Relaxed structures from a DFT study of one HF molecule in amorphous Si4O5N2

They can include metastable forms, forms that only their symmetry keeps from distorting, and reference structures, such as a clean host or a free molecule. Many lattices were held, and may come from another functional. Learned potentials proposed many of the starting structures, and made any amorphous part.

A cell of the film with one added HF (1 F, 1 H, 20 N, 50 O and 40 Si atoms), relaxed in r2SCAN+rVV10:
112
Lattice="11.6314 -0.2561 0.1706 -0.2457 10.8403 -0.216 0.1691 -0.2202 11.2723" pbc="T T T"
Si 8.262 3.318 0.125
O 3.536 6.323 0.07
O 6.772 9.868 0.198
N 11.225 9.099 0.455
N 8.334 8.076 0.636
O 7.893 4.747 0.839
O 2.004 8.164 0.845
O 5.261 1.041 0.871
O 10.806 0.785 0.961
O 5.374 4.914 1.004
N 2.634 1.925 1.277
O 8.944 2.44 1.316
Si 9.837 8.489 1.313
Si 2.995 7.029 1.43
Si 0.614 8.681 1.499
Si 7.583 9.429 1.57
O 0.102 3.101 1.848
Si 6.718 4.996 1.904
Si 4.099 1.373 1.958
Si 10.359 1.928 1.978
N 10.853 7.437 2.213
N 9.072 9.72 2.338
O 2.058 6.16 2.408
O 4.229 7.504 2.401
Si 1.54 2.59 2.45
O 6.654 6.444 2.621
O 6.439 9.63 2.682
O 4.53 2.61 2.903
N 1.078 9.538 2.868
O 3.763 0.112 2.966
O 6.812 3.864 3.048
O 1.993 3.846 3.438
Si 5.312 6.877 3.441
O 6.628 1.323 3.604
N 1.402 1.356 3.62
N 10.176 1.381 3.582
Si 1.417 5.347 3.634
Si 2.344 -0.092 3.74
Si 5.894 2.743 3.749
O 11.428 5.186 3.667
Si 10.657 6.627 3.696
Si 9.601 -0.226 3.982
Si 6.721 -0.185 4.146
O 4.678 5.557 4.198
O 9.116 6.372 4.168
Si 0.328 9.407 4.434
Si 11.544 1.112 4.64
O 5.849 7.846 4.606
N 10.733 10.321 4.762
N 7.959 10.547 4.775
N 11.498 7.557 4.901
O 5.232 10.305 4.885
H 2.544 3.332 4.962
O 1.725 5.917 5.145
N 1.798 10.102 5.161
N 5.545 3.177 5.362
Si 5.41 4.911 5.52
O 6.881 5.575 5.5
Si 8.457 5.811 5.551
O 0.114 2.326 5.746
Si 5.27 8.887 5.676
F 2.835 3.203 5.861
O 9.115 4.37 5.862
Si 0.762 6.983 5.936
O 3.785 8.461 6.017
O 9.079 1.871 6.372
Si 8.198 0.538 6.503
Si 2.492 9.292 6.518
O 6.726 1.147 6.729
Si 5.416 2.092 6.708
O 8.778 6.822 6.778
O 4.66 5.365 6.878
O 1.479 8.08 6.874
O 6.139 9.012 7.015
O 4.255 0.995 7.066
Si 9.06 3.325 7.079
O 11.302 6.082 7.098
Si 11.543 1.988 7.524
N 8.321 10.458 7.699
O 11.141 0.416 7.814
Si 10.049 6.89 7.786
N 10.475 3.265 7.984
O 10.312 8.491 8.004
O 2.9 9.97 7.964
O 1.277 2.624 8.135
N 5.324 3.056 8.083
O 7.866 3.728 8.13
Si 9.934 10.091 8.238
Si 4.496 4.549 8.275
Si 6.86 9.715 8.289
Si 4.246 0.278 8.558
O 2.944 4.625 8.68
Si 6.583 3.519 9.133
O 9.819 5.865 9.06
N 5.889 -0.096 9.23
Si 1.653 3.805 9.19
O 7.415 8.473 9.206
Si 10.489 4.368 9.303
O 0.422 4.808 9.514
N 5.599 4.931 9.56
O 10.166 10.289 9.826
N 3.971 1.219 9.99
O 9.624 3.575 10.424
O 1.391 0.399 10.512
Si 5.685 1.094 10.541
N 6.982 2.439 10.47
O 1.97 3.038 10.558
Si 7.262 8.158 10.773
Si 2.52 1.548 10.859
Si 5.248 5.705 11.023
O 6.095 7.089 11.052
Si 11.578 -0.45 11.168

A cell of the film with one added HF (1 F, 1 H, 20 N, 50 O and 40 Si atoms), relaxed in r2SCAN+rVV10:
112
Lattice="11.6314 -0.2561 0.1706 -0.2457 10.8403 -0.216 0.1691 -0.2202 11.2723" pbc="T T T"
Si 8.257 3.298 0.132
O 3.536 6.326 0.113
O 6.805 9.885 0.188
N 11.23 9.047 0.425
N 8.332 8.071 0.64
O 5.252 1.003 0.853
O 7.91 4.712 0.884
O 2.023 8.2 0.853
O 10.796 0.713 0.988
O 5.393 4.926 1.012
N 2.616 1.871 1.254
O 8.941 2.386 1.296
Si 9.832 8.458 1.33
Si 3.01 7.068 1.461
Si 0.624 8.668 1.523
Si 7.597 9.443 1.57
O 0.091 3.061 1.814
Si 4.086 1.345 1.934
Si 6.725 4.994 1.927
Si 10.356 1.892 1.974
N 10.863 7.417 2.214
Si 1.543 2.589 2.426
O 4.272 7.549 2.395
N 9.087 9.694 2.356
O 2.059 6.284 2.494
O 6.679 6.453 2.624
O 6.448 9.682 2.668
O 4.523 2.605 2.842
N 1.049 9.563 2.867
O 3.761 0.103 2.969
O 6.777 3.885 3.096
O 2.034 3.883 3.284
Si 5.342 6.909 3.438
N 1.406 1.37 3.62
N 10.175 1.365 3.585
Si 1.437 5.325 3.631
Si 2.336 -0.081 3.739
O 6.611 1.361 3.654
O 11.44 5.163 3.659
Si 10.67 6.599 3.703
Si 5.833 2.759 3.753
Si 9.609 -0.238 3.999
Si 6.72 -0.159 4.153
O 4.679 5.612 4.204
O 9.125 6.36 4.178
Si 0.331 9.399 4.447
Si 11.551 1.115 4.64
O 5.913 7.87 4.596
N 10.739 10.32 4.784
N 7.958 10.555 4.779
N 11.523 7.537 4.892
O 5.235 10.313 4.89
O 1.712 5.843 5.172
N 1.81 10.092 5.154
N 5.404 3.197 5.357
Si 5.381 4.94 5.524
O 6.874 5.554 5.528
Si 8.455 5.806 5.565
O 0.125 2.334 5.743
Si 5.293 8.889 5.666
O 9.108 4.359 5.86
Si 0.771 6.947 5.935
O 3.809 8.436 5.977
O 9.092 1.873 6.377
Si 8.192 0.556 6.501
Si 2.514 9.259 6.493
O 6.724 1.194 6.701
Si 5.404 2.119 6.715
O 8.782 6.809 6.79
O 1.51 8.048 6.841
O 4.622 5.377 6.885
O 6.145 9.016 7.014
O 4.237 1.03 7.064
Si 9.062 3.327 7.086
O 11.298 6.072 7.096
Si 11.546 2.006 7.519
N 8.313 10.483 7.7
O 11.146 0.439 7.836
Si 10.065 6.895 7.797
O 10.284 8.514 7.941
O 2.935 9.946 7.929
N 10.476 3.271 7.99
O 1.309 2.667 8.076
N 5.322 3.082 8.089
O 7.864 3.721 8.135
Si 9.931 10.099 8.22
Si 4.497 4.575 8.298
Si 6.865 9.718 8.287
Si 4.248 0.272 8.541
O 2.946 4.637 8.709
Si 6.583 3.529 9.144
O 9.794 5.856 9.057
N 5.892 -0.089 9.211
Si 1.649 3.808 9.194
O 7.419 8.477 9.204
Si 10.479 4.372 9.313
O 0.407 4.777 9.543
F 0.526 7.608 9.456
N 5.604 4.95 9.576
O 10.158 10.253 9.819
N 3.963 1.202 9.974
H 0.233 8.091 10.237
O 9.603 3.57 10.422
O 1.373 0.373 10.486
Si 5.678 1.087 10.531
N 6.968 2.439 10.476
O 1.955 3.001 10.54
Si 2.51 1.517 10.842
Si 7.266 8.167 10.772
Si 11.323 10.37 10.941
Si 5.249 5.722 11.044
O 6.085 7.114 11.057

A cell of the film with one added HF (1 F, 1 H, 20 N, 50 O and 40 Si atoms), relaxed in r2SCAN+rVV10:
112
Lattice="11.6314 -0.2561 0.1706 -0.2457 10.8403 -0.216 0.1691 -0.2202 11.2723" pbc="T T T"
Si 8.246 3.295 0.125
O 3.506 6.287 0.15
O 6.803 9.88 0.178
N 11.16 8.988 0.457
N 8.285 8.042 0.665
O 5.285 1.019 0.867
O 7.897 4.703 0.886
O 1.984 8.146 0.85
O 10.747 0.681 0.955
O 5.38 4.903 1.019
N 2.656 1.926 1.233
O 8.944 2.392 1.282
Si 9.795 8.403 1.352
Si 2.984 7.048 1.492
Si 0.579 8.623 1.507
Si 7.575 9.438 1.575
O 0.094 3.018 1.794
Si 4.105 1.357 1.931
Si 10.35 1.859 1.949
Si 6.714 4.981 1.929
N 10.833 7.368 2.242
Si 1.551 2.567 2.414
O 4.259 7.547 2.401
N 9.058 9.643 2.384
O 2.048 6.266 2.541
O 6.668 6.443 2.603
O 6.423 9.748 2.652
O 3.76 0.086 2.928
O 4.52 2.595 2.878
N 1.044 9.516 2.855
O 6.768 3.898 3.121
O 2.009 3.854 3.298
Si 5.351 6.92 3.433
Si 2.101 10.709 3.494
N 1.416 1.329 3.597
N 10.17 1.325 3.557
O 6.617 1.39 3.715
O 11.412 5.132 3.696
Si 1.41 5.291 3.656
Si 10.651 6.576 3.731
Si 5.825 2.777 3.789
Si 9.607 -0.271 4.003
Si 6.72 -0.141 4.17
O 4.67 5.647 4.227
O 9.096 6.375 4.2
Si 0.348 9.368 4.445
O 6.024 7.893 4.532
Si 11.551 1.088 4.595
N 10.755 10.3 4.782
N 11.524 7.511 4.916
O 5.248 10.302 4.916
N 8.208 -0.276 5.009
N 1.854 10.029 5.136
O 1.686 5.782 5.205
N 5.387 3.224 5.387
Si 5.337 4.963 5.556
O 6.817 5.611 5.598
Si 8.401 5.835 5.572
Si 5.331 8.841 5.627
O 0.064 2.373 5.661
O 3.844 8.283 5.745
O 9.009 4.362 5.832
Si 0.777 6.92 5.95
O 9.088 1.892 6.435
Si 2.63 9.138 6.413
Si 8.188 0.56 6.515
O 6.733 1.227 6.709
Si 5.393 2.124 6.734
O 8.769 6.824 6.801
O 1.581 7.986 6.849
O 4.55 5.37 6.914
O 6.136 8.957 7.007
O 4.249 1.02 7.063
Si 8.977 3.373 7.089
O 11.298 6.092 7.139
Si 11.398 2.098 7.417
N 8.307 10.449 7.688
O 11.055 0.544 7.814
Si 10.05 6.932 7.79
O 3.323 9.649 7.814
O 1.22 2.819 7.909
O 10.337 8.538 7.932
H 1.834 1.567 8.003
N 10.416 3.383 7.956
N 5.287 3.078 8.116
F 2.036 0.617 8.197
O 7.807 3.774 8.15
Si 9.935 10.128 8.208
Si 4.468 4.569 8.328
Si 6.862 9.675 8.277
Si 4.259 0.201 8.516
O 2.924 4.614 8.783
O 9.814 5.943 9.099
N 5.928 -0.105 9.201
Si 6.544 3.53 9.173
Si 1.594 3.811 9.184
O 7.421 8.44 9.206
Si 10.443 4.429 9.318
O 0.382 4.803 9.559
N 5.574 4.95 9.599
O 10.21 10.259 9.789
N 3.979 1.115 9.983
O 1.812 2.802 10.395
O 9.578 3.598 10.406
Si 5.692 1.042 10.528
N 6.967 2.432 10.474
O 1.435 0.192 10.671
Si 2.514 1.411 10.843
Si 7.243 8.15 10.778
Si 11.315 10.281 10.977
Si 5.221 5.716 11.068
O 6.037 7.12 11.062

A cell of the film with one added HF (1 F, 1 H, 20 N, 50 O and 40 Si atoms), relaxed in r2SCAN+rVV10:
112
Lattice="11.6314 -0.2561 0.1706 -0.2457 10.8403 -0.216 0.1691 -0.2202 11.2723" pbc="T T T"
Si 8.251 3.348 0.11
O 3.526 6.369 0.087
O 6.783 9.925 0.161
N 11.189 9.14 0.473
N 8.314 8.116 0.63
O 5.247 1.051 0.831
O 7.89 4.766 0.845
O 2.011 8.235 0.837
O 10.774 0.807 0.906
O 5.377 4.965 0.991
N 2.611 1.928 1.228
O 8.923 2.454 1.29
Si 9.819 8.514 1.318
Si 2.996 7.108 1.439
Si 0.599 8.709 1.476
Si 7.574 9.486 1.548
O 0.083 3.115 1.796
Si 4.078 1.395 1.909
Si 10.348 1.942 1.939
Si 6.713 5.04 1.899
N 10.843 7.452 2.196
N 9.053 9.742 2.344
Si 1.533 2.635 2.403
O 4.26 7.591 2.374
O 2.06 6.304 2.468
O 6.668 6.497 2.595
O 6.418 9.735 2.64
O 4.517 2.651 2.819
N 1.053 9.58 2.842
O 3.752 0.147 2.936
O 6.77 3.934 3.071
O 2.026 3.914 3.282
Si 5.334 6.953 3.412
N 1.392 1.403 3.582
O 6.611 1.411 3.629
N 10.17 1.408 3.551
O 11.435 5.202 3.648
Si 1.431 5.361 3.611
Si 2.322 -0.046 3.691
Si 5.828 2.805 3.728
Si 10.66 6.638 3.675
Si 9.596 -0.191 3.971
Si 6.715 -0.109 4.124
O 4.673 5.657 4.183
O 9.115 6.392 4.153
Si 0.318 9.437 4.407
Si 11.543 1.155 4.608
O 5.918 7.913 4.567
N 10.73 10.361 4.752
N 11.507 7.578 4.874
O 5.235 10.364 4.869
N 8.193 -0.238 4.973
O 1.711 5.887 5.149
N 1.799 10.149 5.118
N 5.395 3.235 5.334
Si 5.374 4.979 5.5
O 6.867 5.589 5.505
Si 8.448 5.839 5.535
Si 5.307 8.936 5.635
O 0.118 2.371 5.716
O 9.105 4.398 5.844
Si 0.766 6.991 5.903
O 3.819 8.489 5.94
O 9.087 1.912 6.363
Si 2.516 9.308 6.419
Si 8.187 0.594 6.481
O 6.72 1.235 6.691
Si 5.396 2.153 6.69
O 8.773 6.847 6.761
O 1.525 8.095 6.797
O 4.62 5.419 6.862
O 4.232 1.05 7.042
O 6.143 9.054 6.992
Si 9.055 3.366 7.07
O 11.309 6.125 7.089
Si 11.54 2.045 7.492
O 11.147 0.475 7.809
Si 10.052 6.936 7.761
N 8.56 -0.328 7.89
O 10.302 8.544 7.928
O 2.921 9.969 7.905
N 10.471 3.313 7.972
O 1.301 2.715 8.051
N 5.307 3.116 8.065
O 7.854 3.767 8.115
Si 9.935 10.134 8.201
Si 4.49 4.615 8.272
Si 6.869 9.752 8.266
Si 4.252 0.311 8.524
O 2.938 4.691 8.672
O 9.815 5.917 9.042
H 1.923 9.049 8.967
Si 6.571 3.566 9.121
N 5.888 -0.057 9.19
Si 1.645 3.859 9.163
O 7.416 8.51 9.183
Si 10.478 4.418 9.291
F 1.261 8.574 9.448
O 0.41 4.845 9.508
N 5.593 4.984 9.553
O 10.15 10.289 9.792
N 3.955 1.233 9.953
N 6.963 2.477 10.449
O 9.601 3.622 10.402
O 1.364 0.432 10.459
Si 5.676 1.125 10.511
O 1.96 3.058 10.509
Si 2.496 1.566 10.819
Si 7.26 8.204 10.754
Si 5.237 5.761 11.02
O 6.076 7.15 11.026
Si 11.563 -0.446 11.133

A cell of the film with one added HF (1 F, 1 H, 20 N, 50 O and 40 Si atoms), relaxed in r2SCAN+rVV10:
112
Lattice="11.6007 0.2662 -0.1371 0.2662 11.3805 0.1104 -0.1371 0.1104 11.2703" pbc="T T T"
O 8.325 3.075 0.323
N 5.742 4.034 0.465
O 10.581 6.432 0.519
Si 4.745 7.853 0.472
Si 4.12 3.385 0.608
O 5.856 6.688 0.596
O 3.042 4.589 0.668
Si 2.237 5.987 0.849
O 3.304 7.199 0.806
O 10.105 9.217 1.016
Si 4.365 10.642 1.103
Si 7.134 3.503 1.351
O 4.811 9.132 1.452
O 5.232 0.189 1.63
N 0.137 0.659 1.579
O 2.947 11.099 1.721
N 9.023 11.594 1.671
O 4.059 2.555 1.992
Si 11.094 5.99 1.972
Si 10.218 0.933 2.201
O 10.724 4.411 2.191
Si 9.411 10.038 2.238
N 1.227 5.936 2.292
N 6.67 2.226 2.358
O 8.017 4.466 2.366
Si 1.486 0.107 2.584
Si 5.157 1.503 2.567
Si 7.891 1.146 2.835
N 9.392 2.148 3.017
Si 9.404 3.868 3.007
O 10.171 6.849 2.975
O 10.654 10.792 3.237
N 8.709 9.104 3.452
O 1.82 1.263 3.643
O 1.464 10.117 3.567
O 2.133 3.848 3.78
Si 1.753 5.414 3.878
O 4.598 1.067 4.004
O 6.248 8.652 4.017
N 7.508 11.498 4.019
Si 9.706 7.891 4.099
Si 7.332 9.913 4.311
Si 11.744 10.127 4.331
O 9.645 4.454 4.497
O 3.041 6.213 4.485
Si 1.86 2.518 4.668
N 11.225 8.56 4.75
N 0.456 5.582 5.054
Si 11.053 4.468 5.288
O 8.926 7.169 5.305
N 0.356 2.721 5.429
Si 4.211 1.002 5.539
O 11.685 11.191 5.529
Si 5.87 8.43 5.597
O 4.293 8.195 5.743
N 3.1 2.288 5.869
Si 3.311 6.942 5.929
Si 0.357 7.083 5.942
N 6.74 9.837 6.015
O 3.58 11.063 6.046
F 8.793 2.148 6.062
O 6.593 7.218 6.439
O 1.862 7.548 6.356
O 5.514 0.948 6.518
H 8.498 1.453 6.649
Si 8.181 7.19 6.758
N 10.76 4.316 6.975
O 3.952 5.945 7.035
Si 0.05 2.597 7.14
Si 11.691 11.233 7.142
N 11.029 7.18 7.239
Si 6.679 11.065 7.16
O 11.113 1.387 7.488
Si 2.908 2.525 7.564
O 8.735 8.472 7.625
Si 3.099 10.929 7.596
N 8.631 5.848 7.692
O 10.729 10.071 7.698
O 1.557 10.525 7.748
O 8.186 11.594 7.655
O 6.251 4.62 7.845
Si 10.336 5.672 7.842
O 1.399 2.966 7.958
Si 4.694 5.007 8.129
Si 10.31 8.547 8.07
O 3.906 3.616 8.158
O 3.945 9.74 8.262
N 3.127 1.018 8.359
Si 7.656 4.849 8.64
N 6.331 10.646 8.858
O 8.538 3.526 9.015
Si 7.884 11.25 9.268
O 10.765 5.588 9.397
Si 4.894 10.013 9.548
O 4.667 5.659 9.634
N 10.661 8.321 9.76
O 7.749 1.244 9.968
O 8.831 10.186 10.012
Si 2.947 1.067 10.076
O 7.26 5.567 10.065
Si 8.732 2.491 10.258
O 4.96 8.565 10.27
Si 11.176 6.797 10.386
O 1.35 1.052 10.481
O 10.294 2.022 10.488
O 11.322 10.878 10.614
O 3.571 2.439 10.702
Si 10.211 9.693 10.702
N 4.079 11.038 10.694
Si 5.819 5.576 10.803
O 1.158 6.389 10.833
Si -0.103 0.736 11.097

A cell of the film with one added HF (1 F, 1 H, 20 N, 50 O and 40 Si atoms), relaxed in r2SCAN+rVV10:
112
Lattice="11.6007 0.2662 -0.1371 0.2662 11.3805 0.1104 -0.1371 0.1104 11.2703" pbc="T T T"
O 8.339 3.088 0.306
N 5.741 4.03 0.46
O 10.577 6.426 0.514
Si 4.735 7.836 0.466
Si 4.123 3.38 0.609
O 5.858 6.683 0.589
O 3.038 4.575 0.68
Si 2.23 5.971 0.847
O 3.297 7.182 0.804
O 10.138 9.193 1.025
Si 4.37 10.624 1.117
Si 7.139 3.494 1.331
O 4.805 9.109 1.451
N 0.154 0.651 1.572
O 5.235 0.142 1.693
O 2.953 11.092 1.726
N 9.033 11.568 1.67
O 4.062 2.54 1.99
Si 11.088 5.994 1.971
Si 10.237 0.92 2.187
O 10.717 4.418 2.191
Si 9.438 10.019 2.234
N 6.679 2.189 2.305
N 1.222 5.934 2.291
O 8.007 4.448 2.367
Si 1.498 0.108 2.589
Si 5.16 1.499 2.569
Si 7.919 1.149 2.797
N 9.41 2.144 2.982
Si 9.399 3.864 3.004
O 10.165 6.863 2.969
O 10.678 10.782 3.22
N 8.714 9.127 3.465
O 1.844 1.27 3.639
O 1.482 10.124 3.585
O 2.15 3.855 3.785
Si 1.758 5.42 3.876
O 4.658 1.093 4.036
O 6.25 8.74 4.009
Si 9.707 7.899 4.102
N 7.619 11.569 4.114
Si 11.752 10.125 4.333
Si 7.366 9.963 4.351
O 9.652 4.443 4.494
O 3.041 6.231 4.479
Si 1.877 2.522 4.671
N 11.23 8.56 4.75
H 7.446 1.498 5.076
N 0.462 5.584 5.052
Si 11.062 4.47 5.279
O 8.928 7.17 5.301
F 7.636 2.407 5.372
N 0.366 2.723 5.423
O 11.658 11.195 5.521
Si 4.23 1.008 5.564
Si 5.873 8.469 5.586
O 4.297 8.217 5.725
N 3.109 2.292 5.879
Si 3.316 6.962 5.921
Si 0.361 7.083 5.943
N 6.759 9.862 6.032
O 3.582 11.072 6.046
O 6.591 7.239 6.41
O 1.863 7.559 6.353
O 5.513 0.93 6.56
Si 8.173 7.187 6.751
N 10.748 4.307 6.962
O 3.955 5.967 7.03
Si 0.047 2.595 7.133
Si 11.661 11.245 7.134
N 11.027 7.17 7.235
Si 6.712 11.071 7.208
O 11.05 1.402 7.451
Si 2.905 2.527 7.574
O 8.736 8.458 7.628
Si 3.094 10.944 7.596
N 8.618 5.836 7.676
O 10.737 10.057 7.698
O 1.541 10.58 7.738
O 8.212 11.554 7.704
O 6.235 4.62 7.837
Si 10.322 5.664 7.832
O 1.387 2.943 7.966
Si 4.685 5.02 8.125
Si 10.31 8.538 8.069
O 3.874 3.643 8.167
O 3.919 9.748 8.275
N 3.141 1.025 8.368
Si 7.645 4.83 8.624
N 6.326 10.628 8.89
O 8.525 3.503 8.996
Si 7.89 11.227 9.294
O 10.749 5.576 9.388
O 4.663 5.666 9.633
Si 4.883 10.007 9.555
N 10.669 8.309 9.757
O 7.748 1.219 10.01
Si 2.956 1.061 10.082
O 7.258 5.551 10.053
O 8.824 10.158 10.055
Si 8.73 2.476 10.245
O 4.928 8.551 10.263
Si 11.173 6.78 10.379
O 1.355 1.043 10.473
O 10.296 2.01 10.483
O 11.326 10.867 10.614
O 3.573 2.436 10.705
Si 10.221 9.675 10.706
N 4.088 11.039 10.712
Si 5.82 5.571 10.795
O 1.153 6.359 10.826
Si -0.097 0.727 11.088

A cell of the film with one added HF (1 F, 1 H, 20 N, 50 O and 40 Si atoms), relaxed in r2SCAN+rVV10:
112
Lattice="11.6007 0.2662 -0.1371 0.2662 11.3805 0.1104 -0.1371 0.1104 11.2703" pbc="T T T"
O 8.328 3.072 0.306
N 5.745 4.043 0.456
O 10.578 6.402 0.518
Si 4.75 7.852 0.454
Si 4.124 3.396 0.605
O 5.885 6.712 0.558
O 3.041 4.593 0.662
O 3.313 7.2 0.801
Si 2.243 5.991 0.851
O 10.098 9.185 1.017
Si 4.368 10.634 1.108
Si 7.14 3.51 1.337
O 4.836 9.125 1.447
N 0.144 0.649 1.583
O 5.221 0.184 1.653
O 2.944 11.067 1.735
N 9.028 11.576 1.652
O 4.06 2.563 1.987
Si 11.098 5.977 1.974
Si 10.221 0.911 2.193
O 10.746 4.396 2.21
Si 9.404 10.018 2.227
N 6.676 2.221 2.332
N 1.228 5.938 2.291
O 8.042 4.454 2.351
Si 1.491 0.103 2.596
Si 5.158 1.517 2.563
Si 7.888 1.131 2.797
N 9.393 2.123 3.016
Si 9.414 3.847 2.999
O 10.164 6.83 2.977
O 10.65 10.763 3.213
F 5.7 6.234 3.382
H 6.013 7.139 3.394
N 8.698 9.086 3.446
O 1.838 1.269 3.642
O 1.46 10.128 3.602
O 2.146 3.856 3.787
Si 1.755 5.42 3.877
O 4.622 1.107 4.014
N 7.518 11.492 3.999
Si 9.7 7.874 4.1
O 6.255 8.625 4.051
Si 7.346 9.915 4.32
Si 11.723 10.12 4.333
O 9.641 4.406 4.506
O 3.014 6.244 4.49
Si 1.88 2.522 4.67
N 11.216 8.549 4.751
N 0.449 5.578 5.051
Si 11.06 4.462 5.282
O 8.904 7.162 5.303
N 0.372 2.72 5.431
O 11.598 11.196 5.514
Si 4.247 1.028 5.551
Si 5.864 8.447 5.653
O 4.286 8.216 5.764
N 3.112 2.297 5.88
Si 3.307 6.953 5.93
Si 0.357 7.077 5.944
N 6.738 9.863 6.005
O 3.63 11.079 6.048
O 1.855 7.551 6.37
O 5.557 0.984 6.516
O 6.588 7.242 6.492
Si 8.183 7.187 6.771
N 10.748 4.302 6.968
O 3.956 5.951 7.027
Si 0.06 2.598 7.141
Si 11.655 11.25 7.126
N 11.027 7.168 7.239
Si 6.724 11.099 7.162
O 11.057 1.407 7.457
Si 2.914 2.532 7.574
O 8.747 8.471 7.624
Si 3.103 10.951 7.584
N 8.633 5.837 7.691
O 10.755 10.058 7.718
O 1.548 10.593 7.682
O 8.225 11.559 7.674
O 6.253 4.613 7.837
Si 10.336 5.662 7.842
O 1.399 2.955 7.971
Si 4.699 5.016 8.122
Si 10.319 8.539 8.076
O 3.897 3.635 8.168
O 3.905 9.748 8.275
N 3.14 1.028 8.366
Si 7.657 4.832 8.636
N 6.32 10.651 8.849
O 8.535 3.502 8.998
Si 7.889 11.23 9.263
O 10.775 5.572 9.393
Si 4.885 10.024 9.539
O 4.68 5.673 9.623
N 10.659 8.303 9.765
O 7.749 1.218 9.983
O 8.816 10.158 10.03
Si 2.951 1.069 10.082
O 7.273 5.552 10.059
Si 8.729 2.469 10.248
O 4.94 8.573 10.253
Si 11.177 6.78 10.389
O 1.349 1.037 10.479
O 10.295 2.007 10.487
O 11.315 10.861 10.627
O 3.565 2.445 10.705
Si 10.203 9.675 10.705
N 4.083 11.044 10.704
Si 5.83 5.581 10.793
O 1.158 6.392 10.838
Si -0.103 0.721 11.098

A cell of the film with one added HF (1 F, 1 H, 20 N, 50 O and 40 Si atoms), relaxed in r2SCAN+rVV10:
112
Lattice="11.6342 0.0814 0.1284 0.0726 10.8882 0.2181 0.1301 0.2292 11.4062" pbc="T T T"
O 5.027 1.808 0.304
N 9.29 4.69 0.329
Si 1.472 6.43 0.35
N 11.417 3.086 0.435
F 2.795 3.021 0.524
O 6.748 4.964 0.513
O 7.628 2.498 0.627
H 3.679 2.654 0.601
N 0.699 7.972 0.633
Si 6.584 1.272 0.72
N 9.666 7.394 0.658
O 4.386 5.229 1.349
Si 9.149 8.895 1.339
Si 9.537 5.861 1.53
N 1.893 5.866 1.937
O 6.924 0.545 2.128
Si 10.942 3.349 2.105
Si 0.24 8.676 2.134
O 10.427 9.517 2.129
O 7.845 8.629 2.245
N 10.917 5.093 2.328
O 4.08 7.703 2.341
Si 3.516 6.121 2.361
O 1.294 9.881 2.472
O 8.308 6.037 2.566
O 9.456 2.979 2.756
O 0.351 2.36 2.858
Si 0.548 5.819 3.024
Si 7.808 7.396 3.297
O 5.425 2.132 3.428
O 3.128 0.462 3.465
N 11.591 7.49 3.458
Si 6.721 1.073 3.668
O 6.318 7.265 3.834
O 3.915 6.026 3.948
Si 4.714 7.487 3.875
Si 1.837 10.48 3.868
Si 4.403 1.131 4.239
Si 9.037 2.978 4.345
O 8.081 1.611 4.375
O 0.879 5.039 4.419
O 8.928 7.75 4.389
Si 0.3 2.045 4.477
N 0.516 0.339 4.693
Si 10.47 7.534 4.798
O 4.409 8.728 4.846
O 1.857 9.169 4.848
N 5.786 10.952 4.861
O 7.979 4.081 4.96
O 1.625 2.741 5.104
N 10.603 3.157 5.183
O 3.927 1.758 5.624
O 10.789 8.928 5.555
Si 11.413 4.697 5.723
O 10.561 6.122 5.672
Si 0.537 9.631 5.712
O 3.723 4.329 5.841
Si 5.256 9.689 5.849
Si 2.932 2.937 6.009
O 5.156 6.643 6.147
O 7.682 6.401 6.181
Si 7.632 4.793 6.39
O 6.493 8.86 6.51
Si 4.633 5.249 6.79
Si 6.508 7.28 6.829
O 0.475 4.33 7.077
O 4.242 10.22 7.05
O 0.897 9.071 7.178
N 6.131 4.461 7.298
O 8.924 4.477 7.29
O 2.541 2.789 7.557
O 3.696 5.815 7.984
O 9.657 2.296 8.317
Si 1.352 3.605 8.29
O 6.549 7.034 8.432
O 11.302 10.999 8.442
Si 3.767 10.099 8.606
Si 9.184 3.786 8.701
Si 0.566 9.596 8.655
Si 10.081 0.915 9.016
O 5.589 2.449 9.018
Si 6.118 3.989 8.995
O 0.688 2.479 9.235
N 2.111 9.965 9.227
O 8.8 10.948 9.159
N 4.565 8.746 9.259
O 10.471 4.457 9.423
O 2.04 4.586 9.392
Si 3.394 5.473 9.539
N 3.917 0.496 9.599
N 7.75 4.009 9.634
Si 6.086 8.051 9.607
O 11.287 8.668 9.726
O 7.354 8.996 9.785
N 4.963 4.865 10.038
Si 5.247 1.351 10.154
Si 7.917 10.371 10.362
O 10.621 1.131 10.541
N 6.659 0.524 10.709
Si 0.355 1.898 10.723
N 2.928 6.772 10.651
Si 2.65 10.701 10.698
Si 3.969 8.17 10.79
N 0.217 6.056 10.888
Si 10.934 4.703 10.957
N 5.518 7.413 11.104
Si 11.211 7.761 11.09
O 1.521 0.826 11.18
Si 7.965 4.178 11.342
Si 5.453 5.74 11.47
O 3.301 9.452 11.583
O 8.915 10.154 11.596
